Relaxed crystal structures

AlWO5 (P4/nmm), relaxed in r2SCAN+rVV10:
{"group": "P4/nmm", "origin": 2, "cell": {"a": 6.641, "c": 3.99}, "sites": [["Al", "2a", 0.75, 0.25, 0], ["W", "2c", 0.25, 0.25, 0.313], ["O", "2c", 0.25, 0.25, 0.7531], ["O", "8i", 0.25, 0.5297, 0.2388]]}

AlWO5 (Pmm2), relaxed in r2SCAN+rVV10:
{"group": "Pmm2", "cell": {"a": 14.754, "b": 3.743, "c": 6.07}, "sites": [["Al", "2e", 0.2114, 0, 0.828], ["W", "2e", 0.1247, 0, 0.2721], ["O", "2e", 0.2589, 0, 0.1377], ["O", "2e", 0.1048, 0, 0.9737], ["O", "2f", 0.1507, 0.5, 0.2583], ["O", "2e", 0.1727, 0, 0.5489], ["O", "1a", 0, 0, 0.341], ["Al", "2f", 0.2911, 0.5, 0.1581], ["W", "2f", 0.3765, 0.5, 0.7146], ["O", "2f", 0.2429, 0.5, 0.8484], ["O", "2f", 0.3979, 0.5, 0.0127], ["O", "2e", 0.3503, 0, 0.7279], ["O", "2f", 0.3305, 0.5, 0.4357], ["O", "1d", 0.5, 0.5, 0.6383], ["O", "2f", 0.0408, 0.5, 0.6889]]}

AlWO5 (P21/c), relaxed in r2SCAN+rVV10:
{"group": "P2_1/c", "cell": {"a": 25.214, "b": 4.833, "c": 5.206, "beta": 87.52}, "sites": [["Al", "4e", 0.0412, 0.0008, 0.306], ["Al", "4e", 0.0946, -0.0049, 0.7328], ["W", "4e", 0.194, 0.01, 0.3664], ["W", "4e", 0.3529, 0.9792, 0.4208], ["O", "4e", 0.0262, 0.654, 0.1629], ["O", "4e", 0.0681, 0.1939, 0.0185], ["O", "4e", 0.1104, 0.8441, 0.3864], ["O", "4e", 0.1617, 0.3319, 0.1974], ["O", "4e", 0.2033, 0.8159, 0.0641], ["O", "4e", 0.2557, 0.1432, 0.4002], ["O", "4e", 0.321, 0.6959, 0.2167], ["O", "4e", 0.3537, 0.1935, 0.1139], ["O", "4e", 0.4167, 0.8771, 0.4274], ["O", "4e", 0.4861, 0.0961, 0.98]]}

AlWO5 (Pc), relaxed in r2SCAN+rVV10:
{"group": "Pc", "cell": {"a": 24.937, "b": 4.795, "c": 5.235, "beta": 86.13}, "sites": [["Al", "2a", 0.0416, 0.7517, 0.3014], ["Al", "2a", 0.9581, 0.7484, 0.6982], ["Al", "2a", 0.0957, 0.7444, 0.7203], ["Al", "2a", 0.904, 0.7556, 0.2794], ["W", "2a", 0.1969, 0.7633, 0.3421], ["W", "2a", 0.8027, 0.7367, 0.6583], ["W", "2a", 0.5013, 0.7698, 0.3931], ["W", "2a", 0.3785, 0.7303, 0.7473], ["O", "2a", 0.0263, 0.4048, 0.1593], ["O", "2a", 0.9733, 0.0953, 0.8403], ["O", "2a", 0.0688, 0.9435, 0.0099], ["O", "2a", 0.9308, 0.5564, 0.9897], ["O", "2a", 0.1119, 0.5938, 0.3735], ["O", "2a", 0.8878, 0.9064, 0.626], ["O", "2a", 0.1634, 0.083, 0.1793], ["O", "2a", 0.8362, 0.4166, 0.8202], ["O", "2a", 0.2073, 0.5624, 0.0457], ["O", "2a", 0.7921, 0.9369, 0.955], ["O", "2a", 0.2577, 0.9105, 0.3709], ["O", "2a", 0.7417, 0.5939, 0.6288], ["O", "2a", 0.4658, 0.0671, 0.2123], ["O", "2a", 0.4141, 0.4335, 0.929], ["O", "2a", 0.5106, 0.5513, 0.104], ["O", "2a", 0.3695, 0.9488, 0.0366], ["O", "2a", 0.5627, 0.9106, 0.4093], ["O", "2a", 0.3173, 0.5865, 0.7309], ["O", "2a", 0.6386, 0.6496, 0.9942], ["O", "2a", 0.6654, 0.8481, 0.0459]]}

AlWO5 (P-1), relaxed in r2SCAN+rVV10:
{"group": "P-1", "cell": {"a": 4.806, "b": 4.8, "c": 36.639, "alpha": 86.19, "beta": 89.98, "gamma": 119.87}, "sites": [["Al", "2i", 0.3331, 0.6665, 0.0003], ["Al", "2i", -0.0599, -0.1203, 0.1775], ["Al", "2i", 0.6074, 0.2126, 0.178], ["Al", "2i", -0.1135, -0.2396, 0.3557], ["Al", "2i", 0.2173, 0.4361, 0.3554], ["W", "2i", -0.0196, -0.0392, 0.0575], ["W", "2i", 0.2935, 0.5854, 0.1203], ["W", "2i", 0.2534, 0.5056, 0.2353], ["W", "2i", 0.5644, 0.1333, 0.298], ["W", "2i", 0.5544, 0.0755, 0.4118], ["O", "2i", 0.3247, -0.017, 0.0279], ["O", "2i", -0.0113, 0.3135, 0.0279], ["O", "2i", 0.6582, 0.647, 0.0279], ["O", "2i", 0.2591, 0.273, 0.0888], ["O", "2i", 0.6366, 0.896, 0.0889], ["O", "2i", 0.0142, 0.6506, 0.0889], ["O", "2i", 0.2849, -0.1004, 0.1498], ["O", "2i", -0.0505, 0.2331, 0.1499], ["O", "2i", 0.6154, 0.5631, 0.1498], ["O", "2i", 0.5985, -0.1395, 0.2057], ["O", "2i", -0.067, 0.5306, 0.2057], ["O", "2i", 0.2631, 0.1936, 0.2058], ["O", "2i", 0.2911, -0.1779, 0.2669], ["O", "2i", -0.0862, 0.2002, 0.2666], ["O", "2i", 0.5376, 0.4464, 0.2665], ["O", "2i", 0.5647, -0.2146, 0.328], ["O", "2i", -0.1103, 0.4444, 0.3277], ["O", "2i", 0.2241, 0.1153, 0.3274], ["O", "2i", 0.1909, -0.2685, 0.3835], ["O", "2i", -0.1133, 0.0711, 0.3853], ["O", "2i", 0.5319, 0.4059, 0.3832], ["O", "2i", 0.4761, 0.6597, 0.4442], ["O", "2i", 0.746, 0.2982, 0.4472], ["O", "2i", 1.2743, 0.7526, 0.4536], ["O", "2i", 0.1319, 0.1148, 0.4969]]}

AlWO5 (P-3), relaxed in r2SCAN+rVV10:
{"group": "P-3", "cell": {"a": 4.835, "c": 29.874}, "sites": [["Al", "2d", "1/3", "2/3", 0.0004], ["Al", "2c", 0, 0, 0.2163], ["Al", "2d", "2/3", "1/3", 0.2166], ["Al", "2d", "2/3", "1/3", 0.3581], ["W", "2c", 0, 0, 0.07], ["W", "2d", "1/3", "2/3", 0.1465], ["W", "2d", "1/3", "2/3", 0.2868], ["W", "2c", 0, 0, 0.3701], ["O", "6g", 0.3339, 0.0022, 0.034], ["O", "6g", 0.2864, 0.3334, 0.1082], ["O", "6g", 0.335, 0.0006, 0.1825], ["O", "6g", 0.6641, -0.0032, 0.2504], ["O", "6g", 0.3375, -0.0053, 0.3237], ["O", "6g", 0.6863, 0.034, 0.3941], ["O", "2d", "1/3", "2/3", 0.4787], ["O", "2d", "1/3", "2/3", 0.519]]}

AlWO5 (P-3), relaxed in r2SCAN+rVV10:
{"group": "P-3", "cell": {"a": 4.871, "c": 30.389}, "sites": [["Al", "2d", "1/3", "2/3", 0.0097], ["Al", "2c", 0, 0, 0.0654], ["Al", "2d", "2/3", "1/3", 0.0758], ["Al", "2d", "2/3", "1/3", 0.3569], ["W", "2d", "1/3", "2/3", 0.1389], ["W", "2d", "2/3", "1/3", 0.2134], ["W", "2c", 0, 0, 0.2876], ["W", "2d", "1/3", "2/3", 0.3687], ["O", "6g", 0.3582, 0.0301, 0.0351], ["O", "6g", 0.6676, -0.0093, 0.1034], ["O", "6g", 0.3807, -0.0021, 0.1765], ["O", "6g", 0.7138, 0.0443, 0.2501], ["O", "6g", 0.3292, 0.0026, 0.3232], ["O", "6g", 0.986, 0.63, 0.3922], ["O", "2d", "2/3", "1/3", 0.4796], ["O", "2d", "2/3", "1/3", 0.5193]]}

AlWO5 (P-421m), relaxed in r2SCAN+rVV10:
{"group": "P-42_1m", "cell": {"a": 4.503, "c": 30.942}, "sites": [["Al", "2c", 0, 0.5, 0.0237], ["W", "2c", 0, 0.5, 0.9307], ["Al", "2c", 0, 0.5, 0.1143], ["Al", "2c", 0, 0.5, 0.8372], ["W", "2c", 0, 0.5, 0.207], ["Al", "2c", 0, 0.5, 0.7446], ["W", "2c", 0, 0.5, 0.3077], ["W", "2c", 0, 0.5, 0.635], ["O", "4e", 0.3018, 0.8018, 0.0232], ["O", "4e", 0.3046, 0.8046, 0.9309], ["O", "4e", 0.3018, 0.8018, 0.1154], ["O", "4e", 0.3017, 0.8017, 0.8387], ["O", "4e", 0.3041, 0.8041, 0.208], ["O", "4e", 0.2999, 0.7999, 0.747], ["O", "4e", 0.2927, 0.7927, 0.2984], ["O", "4e", 0.2874, 0.7874, 0.6548], ["O", "4e", 0.2887, 0.7887, 0.3984], ["O", "4d", 0, 0, 0.4805]]}

Al2WO6 (P42/mnm), no spin, relaxed in r2SCAN+rVV10:
{"group": "P4_2/mnm", "cell": {"a": 4.475, "c": 8.595}, "sites": [["W", "2a", 0, 0, 0], ["Al", "4e", 0, 0, 0.3358], ["O", "4f", 0.3049, 0.3049, 0], ["O", "8j", 0.3013, 0.3013, 0.3336]]}

AlWO5 (P-1), relaxed in r2SCAN+rVV10:
{"group": "P-1", "cell": {"a": 4.326, "b": 28.518, "c": 4.775, "alpha": 90.12, "beta": 90.07, "gamma": 87}, "sites": [["Al", "2i", -0.0082, 0.0238, 0.2503], ["W", "2i", 0.5247, 0.9283, 0.2491], ["Al", "2i", -0.0413, 0.1196, 0.2515], ["Al", "2i", 0.0577, 0.8328, 0.2479], ["W", "2i", 0.4258, 0.215, 0.2527], ["Al", "2i", 0.0908, 0.737, 0.2467], ["W", "2i", -0.1112, 0.3226, 0.254], ["W", "2i", 0.6305, 0.6215, 0.2453], ["O", "2i", 0.2318, 0.0242, 0.5848], ["O", "2i", 0.2653, 0.9283, 0.5789], ["O", "2i", 0.1991, 0.1191, 0.5858], ["O", "2i", 0.2977, 0.8323, 0.582], ["O", "2i", 0.165, 0.2149, 0.5815], ["O", "2i", 0.3363, 0.7369, 0.5806], ["O", "2i", 0.1211, 0.31, 0.5783], ["O", "2i", 0.3877, 0.6388, 0.575], ["O", "2i", 0.1066, 0.415, 0.5895], ["O", "2i", 0.7515, 0.0242, 0.9158], ["O", "2i", 0.7842, 0.9283, 0.9193], ["O", "2i", 0.7187, 0.1191, 0.9172], ["O", "2i", 0.818, 0.8323, 0.9139], ["O", "2i", 0.6867, 0.2149, 0.9238], ["O", "2i", 0.8453, 0.7369, 0.9129], ["O", "2i", 0.665, 0.31, 0.9294], ["O", "2i", 0.8615, 0.6388, 0.916], ["O", "2i", 0.607, 0.415, 0.9206], ["O", "2i", 0.0928, 0.4857, 0.0474], ["O", "2i", 0.5856, 0.4844, 0.4549]]}

AlWO5 (P21), relaxed in r2SCAN+rVV10:
{"group": "P2_1", "cell": {"a": 4.503, "b": 4.508, "c": 29.73, "beta": 86.8}, "sites": [["Al", "2a", 0.7409, 0.5, 0.0247], ["W", "2a", 0.7766, 0.5, 0.9277], ["Al", "2a", 0.7061, 0.5, 0.1191], ["Al", "2a", 0.8125, 0.5, 0.8304], ["W", "2a", 0.6705, 0.5, 0.2157], ["Al", "2a", 0.8481, 0.5, 0.7338], ["W", "2a", 0.6318, 0.5, 0.3206], ["W", "2a", 0.8902, 0.5, 0.6198], ["O", "2a", 0.0427, 0.8021, 0.0242], ["O", "2a", 0.4395, 0.1979, 0.0242], ["O", "2a", 0.0809, 0.8048, 0.928], ["O", "2a", 0.4722, 0.1952, 0.928], ["O", "2a", 0.0073, 0.8021, 0.1202], ["O", "2a", 0.404, 0.1979, 0.1202], ["O", "2a", 0.1135, 0.8021, 0.8319], ["O", "2a", 0.5104, 0.1979, 0.8319], ["O", "2a", -0.0261, 0.8044, 0.2167], ["O", "2a", 0.3663, 0.1956, 0.2167], ["O", "2a", 0.1467, 0.8004, 0.7364], ["O", "2a", 0.5477, 0.1996, 0.7364], ["O", "2a", -0.0725, 0.7933, 0.311], ["O", "2a", 0.3432, 0.2066, 0.311], ["O", "2a", 0.169, 0.7885, 0.6403], ["O", "2a", 0.5962, 0.2115, 0.6403], ["O", "2a", -0.1157, 0.7901, 0.415], ["O", "2a", 0.3097, 0.2097, 0.415], ["O", "2a", 0.8222, 0.2755, 0.4845], ["O", "2a", 0.6574, 0.2217, 0.5167]]}

AlWO5 (P-421m), relaxed in r2SCAN+rVV10:
{"group": "P-42_1m", "cell": {"a": 4.478, "c": 31.937}, "sites": [["Al", "2c", 0, 0.5, 0.0229], ["W", "2c", 0, 0.5, 0.9326], ["Al", "2c", 0, 0.5, 0.1111], ["Al", "2c", 0, 0.5, 0.8419], ["W", "2c", 0, 0.5, 0.2015], ["W", "2c", 0, 0.5, 0.7419], ["Al", "2c", 0, 0.5, 0.3183], ["W", "2c", 0, 0.5, 0.6289], ["O", "4e", 0.3013, 0.8013, 0.0226], ["O", "4e", 0.3048, 0.8048, 0.9329], ["O", "4e", 0.302, 0.802, 0.1122], ["O", "4e", 0.3027, 0.8027, 0.8435], ["O", "4e", 0.3037, 0.8037, 0.2024], ["O", "4e", 0.2877, 0.7877, 0.7569], ["O", "4e", 0.2667, 0.7667, 0.2896], ["O", "4e", 0.2543, 0.7543, 0.6595], ["O", "4e", 0.2817, 0.7817, 0.4025], ["O", "4d", 0, 0, 0.4812]]}

AlWO5 (C2221), relaxed in HSE06+D3:
{"group": "C222_1", "cell": {"a": 4.485, "b": 60.68, "c": 4.485}, "sites": [["Al", "4b", 0, 0.1205, 0.25], ["Al", "4b", 0, 0.1675, 0.25], ["Al", "4b", 0, 0.262, 0.25], ["Al", "4b", 0, 0.3079, 0.25], ["W", "4b", 0, 0.0648, 0.25], ["W", "4b", 0, 0.2149, 0.25], ["W", "4b", 0, 0.3549, 0.25], ["W", "4b", 0, 0.406, 0.25], ["O", "8c", 0.1963, 0.1446, 0.4464], ["O", "8c", 0.1957, 0.285, 0.4458], ["O", "8c", 0.1977, 0.1916, 0.4478], ["O", "8c", 0.1977, 0.2382, 0.4478], ["O", "8c", 0.1978, 0.3318, 0.4479], ["O", "8c", 0.1994, 0.3782, 0.4494], ["O", "8c", 0.2077, 0.0987, 0.4578], ["O", "8c", 0.2101, 0.0479, 0.4603], ["O", "8c", 0.2123, 0.4249, 0.4624], ["O", "8c", 0.2381, 0.4902, 0.4874]]}

AlWO5 (Pc), relaxed in HSE06+D3:
{"group": "Pc", "cell": {"a": 25.228, "b": 4.776, "c": 5.22, "beta": 87.01}, "sites": [["Al", "2a", 0.0416, 0.7515, 0.3014], ["Al", "2a", 0.9595, 0.7486, 0.6911], ["Al", "2a", 0.0944, 0.7447, 0.724], ["Al", "2a", 0.9068, 0.7553, 0.2686], ["W", "2a", 0.1938, 0.7632, 0.3533], ["W", "2a", 0.8073, 0.7368, 0.6397], ["W", "2a", 0.4965, 0.7698, 0.4299], ["W", "2a", 0.3754, 0.7303, 0.7749], ["O", "2a", 0.0266, 0.405, 0.1576], ["O", "2a", 0.9746, 0.0951, 0.8349], ["O", "2a", 0.0681, 0.9435, 0.0117], ["O", "2a", 0.933, 0.5564, 0.9808], ["O", "2a", 0.1105, 0.5938, 0.3785], ["O", "2a", 0.8907, 0.9063, 0.614], ["O", "2a", 0.1609, 0.0821, 0.1875], ["O", "2a", 0.8401, 0.4175, 0.8049], ["O", "2a", 0.2041, 0.561, 0.0599], ["O", "2a", 0.797, 0.9382, 0.9337], ["O", "2a", 0.2535, 0.9091, 0.3859], ["O", "2a", 0.7472, 0.5957, 0.607], ["O", "2a", 0.4613, 0.0651, 0.2446], ["O", "2a", 0.4106, 0.4355, 0.9608], ["O", "2a", 0.5056, 0.5487, 0.1446], ["O", "2a", 0.3664, 0.9516, 0.06], ["O", "2a", 0.5567, 0.9102, 0.4493], ["O", "2a", 0.3154, 0.5866, 0.7551], ["O", "2a", 0.638, 0.6503, 1.0172], ["O", "2a", 0.6658, 0.8478, 0.0452]]}

AlWO5 (P-1), relaxed in r2SCAN+rVV10:
{"group": "P-1", "cell": {"a": 5.129, "b": 5.138, "c": 6.103, "alpha": 101.19, "beta": 99.79, "gamma": 91.06}, "sites": [["Al", "2i", 0.1689, 0.17, 0.1865], ["W", "2i", 0.3033, 0.3413, 0.7735], ["O", "2i", 0.0484, 0.1386, 0.8666], ["O", "2i", 0.1015, 0.6097, 0.7381], ["O", "2i", 0.3005, 0.1836, 0.4881], ["O", "2i", 0.3667, 0.4637, 0.1453], ["O", "2i", 0.4617, 0.9646, 0.0996]]}

Al2W2O9 (P-1), no spin, relaxed in r2SCAN+rVV10:
{"group": "P-1", "cell": {"a": 5.043, "b": 5.304, "c": 5.837, "alpha": 103.57, "beta": 93.9, "gamma": 95.1}, "sites": [["Al", "2i", 0.2337, 0.1231, 0.1561], ["W", "2i", 0.2898, 0.3656, 0.764], ["O", "2i", 0.0344, 0.1458, 0.8662], ["O", "2i", 0.1218, 0.6156, 0.7149], ["O", "2i", 0.3193, 0.1777, 0.4724], ["O", "2i", 0.356, 0.4706, 0.1487], ["O", "1d", 0.5, 0, 0]]}

AlWO5 (P-1), relaxed in HSE06+D3:
{"group": "P-1", "cell": {"a": 5.116, "b": 5.125, "c": 6.076, "alpha": 101.26, "beta": 99.92, "gamma": 91.05}, "sites": [["Al", "2i", 0.1707, 0.1692, 0.1864], ["W", "2i", 0.302, 0.342, 0.7744], ["O", "2i", 0.049, 0.1371, 0.8658], ["O", "2i", 0.0993, 0.6074, 0.7389], ["O", "2i", 0.3009, 0.1853, 0.4894], ["O", "2i", 0.3681, 0.4628, 0.1446], ["O", "2i", 0.4625, 0.9648, 0.0983]]}
